Relaxed structures: Pnma P2O5(100) on Fm-3m Rb2Te(110)

3 cells of P2O5(100) on 2 of Rb2Te(110), with [011] along [001]; the film is strained by +0.3% and −2.3% in the plane and +0.6% along its normal. The learned potential PET-MAD placed the film on the substrate, for up to three pairs of terminations. DFT then relaxed up to 6 Å on each side of the interface, with the rest of the substrate held and the rest of the film rigid, and the same atoms of each slab alone.

The interface (120 O, 48 P, 24 Rb and 12 Te atoms), relaxed in r2SCAN+rVV10:
204
Lattice="0 8.4885 0 -12.0045 0 0 0 0 50.4" pbc="T T F"
Rb -6.007 2.265 6.952
Rb -0.005 2.265 6.952
Rb -6.009 6.221 6.952
Rb -0.007 6.221 6.952
Te -9.012 4.243 7.081
Te -3.01 4.243 7.081
Te -6.011 8.488 9.848
Te -0.008 8.488 9.848
Rb -9.007 2.107 9.975
Rb -3.005 2.107 9.975
Rb -9.005 6.378 9.971
Rb -3.003 6.378 9.971
Rb -6.002 2.122 12.927
Rb 0 2.122 12.927
Te -9.003 4.244 12.927
Te -3.001 4.244 12.927
Rb -6.002 6.366 12.927
Rb 0 6.366 12.927
Te -6.002 0 15.928
Te 0 0 15.928
Rb -9.003 2.122 15.928
Rb -3.001 2.122 15.928
Rb -9.003 6.366 15.928
Rb -3.001 6.366 15.928
Rb -11.944 2.218 18.939
Rb -6.048 2.116 18.959
Te -8.987 4.277 19.013
Te -2.99 4.34 19.031
Rb -5.981 6.382 18.977
Rb -0.01 6.47 19.002
Rb -3.081 2.037 21.754
Rb -9.075 6.554 21.835
Te -11.928 0.272 21.951
Te -6.034 8.444 21.965
Rb -2.929 6.695 22.179
Rb -8.787 2.225 22.283
O -6.761 3.85 24.293
O -2.805 0.948 24.382
O -10.468 6.355 24.4
P -2.311 1.494 25.618
P -6.319 4.354 25.57
P -10.249 7.088 25.621
O -10.796 0.081 25.756
O -0.744 1.559 25.813
O -4.743 4.383 25.791
O -2.72 3.01 25.874
O -6.731 5.848 25.873
O -8.72 7.31 25.966
O -8.217 1.587 26.061
O -0.256 4.424 26.086
O -4.198 7.251 26.136
P -11.719 0.855 26.782
P -3.735 3.743 26.837
O -6.816 3.596 26.877
O -10.818 6.409 26.947
P -7.69 6.573 26.899
O -2.787 0.779 26.956
O -10.812 2.09 27.18
P -7.697 2.324 27.188
O -2.873 4.997 27.242
P -11.719 5.143 27.215
O -6.788 7.793 27.299
P -3.683 8.002 27.253
O -0.264 0.076 27.869
O -4.315 2.951 27.897
O -8.251 5.747 27.944
O -4.719 0.184 28.244
O -6.726 1.579 28.19
O -8.752 2.967 28.176
O -10.755 4.346 28.18
O -0.754 5.787 28.219
O -2.715 7.233 28.242
P -10.297 2.868 28.449
P -6.262 0.117 28.528
P -2.296 5.742 28.505
O -9.281 0.053 28.791
O -1.297 2.886 28.787
O -5.291 5.725 28.795
O -10.629 2.4 29.786
O -2.622 5.268 29.841
O -6.589 8.166 29.877
P -1.601 2.467 30.147
P -9.603 8.127 30.147
P -5.603 5.297 30.15
O -1.153 1.004 30.499
O -3.138 2.423 30.469
O -5.155 3.834 30.499
O -7.14 5.253 30.469
O -9.156 6.663 30.499
O -11.141 8.082 30.469
O -7.578 2.473 30.668
O -11.579 5.302 30.668
O -3.576 8.132 30.668
O -9.036 0.454 31.357
O -1.033 3.283 31.357
O -5.035 6.113 31.357
P -0.143 0.278 31.465
P -4.144 3.108 31.465
P -8.146 5.937 31.465
P -8.148 1.691 31.734
P -0.145 4.52 31.734
P -4.147 7.35 31.734
O -5.03 1.87 31.842
O -9.032 4.699 31.842
O -1.029 7.529 31.842
O -11.576 1.054 32.535
O -3.573 3.884 32.535
O -7.575 6.713 32.535
O -7.137 1.002 32.722
O -9.154 2.419 32.704
O -11.139 3.832 32.722
O -1.151 5.248 32.704
O -3.135 6.662 32.722
O -5.153 8.078 32.704
P -5.606 1.047 33.038
P -9.607 3.876 33.038
P -1.604 6.706 33.038
O -2.623 1.013 33.344
O -6.624 3.843 33.344
O -10.626 6.672 33.344
O -5.304 1.458 34.402
O -9.306 4.287 34.402
O -1.303 7.117 34.402
P -2.315 1.418 34.708
P -6.317 4.248 34.708
P -10.318 7.077 34.708
O -10.764 0.047 35.048
O -0.785 1.457 35.023
O -2.761 2.877 35.048
O -4.786 4.286 35.023
O -6.763 5.706 35.048
O -8.788 7.116 35.023
O -8.348 1.409 35.212
O -0.345 4.239 35.212
O -4.347 7.068 35.212
O -2.896 0.596 35.903
O -6.898 3.426 35.903
O -10.899 6.255 35.903
P -11.777 0.772 36.013
P -3.773 3.602 36.013
P -7.775 6.431 36.013
P -7.78 2.187 36.283
P -11.781 5.017 36.283
P -3.778 7.846 36.283
O -10.894 2.011 36.392
O -2.891 4.841 36.392
O -6.892 7.67 36.392
O -4.345 2.817 37.077
O -8.346 5.647 37.077
O -0.343 8.476 37.077
O -6.767 1.461 37.246
O -10.768 4.291 37.246
O -2.765 7.12 37.246
O -4.785 0.038 37.279
O -8.787 2.868 37.279
O -0.784 5.697 37.279
P -10.323 2.828 37.598
P -2.32 5.657 37.598
P -6.321 8.487 37.598
O -9.327 -0.001 37.925
O -1.324 2.829 37.925
O -5.325 5.658 37.925
O -10.633 2.41 38.956
O -2.63 5.239 38.956
O -6.632 8.069 38.956
P -1.646 2.369 39.267
P -5.647 5.199 39.267
P -9.649 8.028 39.267
O -1.192 0.896 39.558
O -3.187 2.301 39.557
O -5.194 3.725 39.558
O -7.188 5.13 39.557
O -9.195 6.555 39.558
O -11.19 7.96 39.557
O -7.651 2.365 39.849
O -11.652 5.194 39.849
O -3.649 8.024 39.849
O -9.102 0.322 40.514
O -1.099 3.151 40.514
O -5.101 5.981 40.514
P -0.226 0.131 40.551
P -4.228 2.96 40.551
P -8.229 5.79 40.551
P -8.217 1.562 40.909
O -5.122 1.698 40.859
P -0.214 4.391 40.909
O -9.124 4.527 40.859
P -4.216 7.221 40.909
O -1.121 7.357 40.859
O -11.704 0.874 41.669
O -3.701 3.704 41.669
O -7.703 6.533 41.669
O -7.199 0.878 41.905
O -9.188 2.299 41.915
O -11.201 3.708 41.905
O -1.185 5.128 41.915
O -3.198 6.537 41.905
O -5.187 7.958 41.915
P -5.638 0.968 42.174
P -9.64 3.798 42.174
P -1.637 6.627 42.174
O -5.264 1.516 43.45
O -9.266 4.345 43.45
O -1.263 7.175 43.45

The strained slab of Pnma P2O5(100) alone (120 O and 48 P atoms), relaxed in r2SCAN+rVV10:
168
Lattice="0 8.4885 0 -12.0045 0 0 0 0 33.6" pbc="T T F"
O -2.681 0.957 7.25
O -6.68 3.788 7.249
O -10.681 6.615 7.248
P -2.293 1.508 8.519
P -6.294 4.338 8.519
P -10.295 7.166 8.518
O -10.744 0.177 8.776
O -0.731 1.591 8.78
O -2.739 3.008 8.779
O -4.732 4.421 8.782
O -6.741 5.838 8.779
O -8.733 7.251 8.782
O -8.231 1.596 9.03
O -0.23 4.426 9.03
O -4.23 7.256 9.031
O -2.809 0.779 9.838
P -11.716 0.914 9.777
O -6.81 3.608 9.837
P -3.713 3.744 9.779
O -10.811 6.437 9.836
P -7.715 6.573 9.779
P -7.702 2.344 10.144
P -11.704 5.173 10.144
P -3.701 8.003 10.146
O -10.834 2.156 10.175
O -2.831 4.986 10.177
O -6.832 7.815 10.178
O -0.277 0.115 10.84
O -4.279 2.944 10.841
O -8.281 5.773 10.841
O -4.742 0.173 11.139
O -6.732 1.581 11.134
O -8.744 3.002 11.137
O -10.733 4.41 11.133
O -0.74 5.832 11.138
O -2.73 7.241 11.135
P -6.284 0.104 11.427
P -10.286 2.933 11.425
P -2.282 5.764 11.426
O -9.296 0.075 11.723
O -1.293 2.905 11.722
O -5.294 5.736 11.723
O -10.611 2.473 12.767
O -2.606 5.305 12.769
O -6.609 8.134 12.769
P -1.602 2.484 13.08
P -5.603 5.314 13.081
P -9.605 8.143 13.081
O -1.154 1.022 13.431
O -3.139 2.44 13.401
O -5.155 3.851 13.431
O -7.14 5.27 13.401
O -9.157 6.681 13.431
O -11.142 8.099 13.401
O -7.579 2.49 13.6
O -11.58 5.32 13.6
O -3.577 8.149 13.6
O -9.037 0.471 14.289
O -1.034 3.301 14.289
O -5.035 6.13 14.289
P -0.143 0.295 14.397
P -4.145 3.125 14.397
P -8.146 5.954 14.397
P -8.149 1.708 14.666
P -0.146 4.538 14.666
P -4.148 7.367 14.666
O -5.031 1.887 14.774
O -9.032 4.717 14.774
O -1.029 7.546 14.774
O -11.577 1.071 15.467
O -3.574 3.901 15.467
O -7.575 6.731 15.467
O -9.155 2.436 15.636
O -1.152 5.266 15.636
O -5.153 8.095 15.636
O -7.138 1.02 15.653
O -11.139 3.849 15.653
O -3.136 6.679 15.653
P -5.606 1.064 15.97
P -9.608 3.893 15.97
P -1.605 6.723 15.97
O -2.623 1.031 16.276
O -6.625 3.86 16.276
O -10.626 6.69 16.276
O -5.305 1.475 17.334
O -9.306 4.305 17.334
O -1.303 7.134 17.334
P -2.316 1.435 17.64
P -6.318 4.265 17.64
P -10.319 7.095 17.64
O -10.765 0.064 17.98
O -0.785 1.474 17.955
O -2.762 2.894 17.98
O -4.787 4.304 17.955
O -6.763 5.723 17.98
O -8.788 7.133 17.955
O -8.349 1.427 18.144
O -0.346 4.256 18.144
O -4.347 7.086 18.144
O -2.897 0.614 18.835
O -6.898 3.443 18.835
O -10.9 6.273 18.835
P -11.777 0.789 18.945
P -3.774 3.619 18.945
P -7.776 6.448 18.945
P -7.781 2.204 19.215
P -11.782 5.034 19.215
P -3.779 7.864 19.215
O -10.894 2.029 19.324
O -2.891 4.858 19.324
O -6.893 7.688 19.324
O -0.344 0.005 20.009
O -4.346 2.835 20.009
O -8.347 5.664 20.009
O -4.786 0.056 20.211
O -6.768 1.478 20.178
O -8.787 2.885 20.211
O -10.769 4.308 20.178
O -0.784 5.715 20.211
O -2.766 7.138 20.178
P -6.322 0.016 20.529
P -10.323 2.845 20.529
P -2.32 5.675 20.529
O -9.327 0.017 20.857
O -1.324 2.846 20.857
O -5.326 5.676 20.857
O -10.634 2.427 21.887
O -2.631 5.256 21.887
O -6.632 8.086 21.887
P -1.646 2.386 22.199
P -5.648 5.216 22.199
P -9.649 8.045 22.199
O -1.193 0.913 22.489
O -3.187 2.318 22.489
O -5.195 3.743 22.489
O -7.189 5.147 22.489
O -9.196 6.572 22.489
O -11.19 7.977 22.489
O -7.652 2.382 22.781
O -11.653 5.211 22.781
O -3.65 8.041 22.781
O -9.103 0.339 23.446
O -1.1 3.169 23.446
O -5.101 5.998 23.446
P -0.227 0.148 23.483
P -4.229 2.978 23.483
P -8.23 5.807 23.483
P -8.218 1.579 23.84
O -5.123 1.715 23.791
P -0.215 4.409 23.84
O -9.124 4.545 23.791
P -4.216 7.238 23.84
O -1.121 7.374 23.791
O -11.705 0.891 24.601
O -3.702 3.721 24.601
O -7.703 6.55 24.601
O -7.2 0.896 24.837
O -9.189 2.316 24.846
O -11.202 3.725 24.837
O -1.186 5.146 24.846
O -3.199 6.555 24.837
O -5.188 7.975 24.846
P -5.639 0.986 25.106
P -9.641 3.815 25.106
P -1.638 6.645 25.106
O -5.265 1.533 26.382
O -9.267 4.362 26.382
O -1.264 7.192 26.382
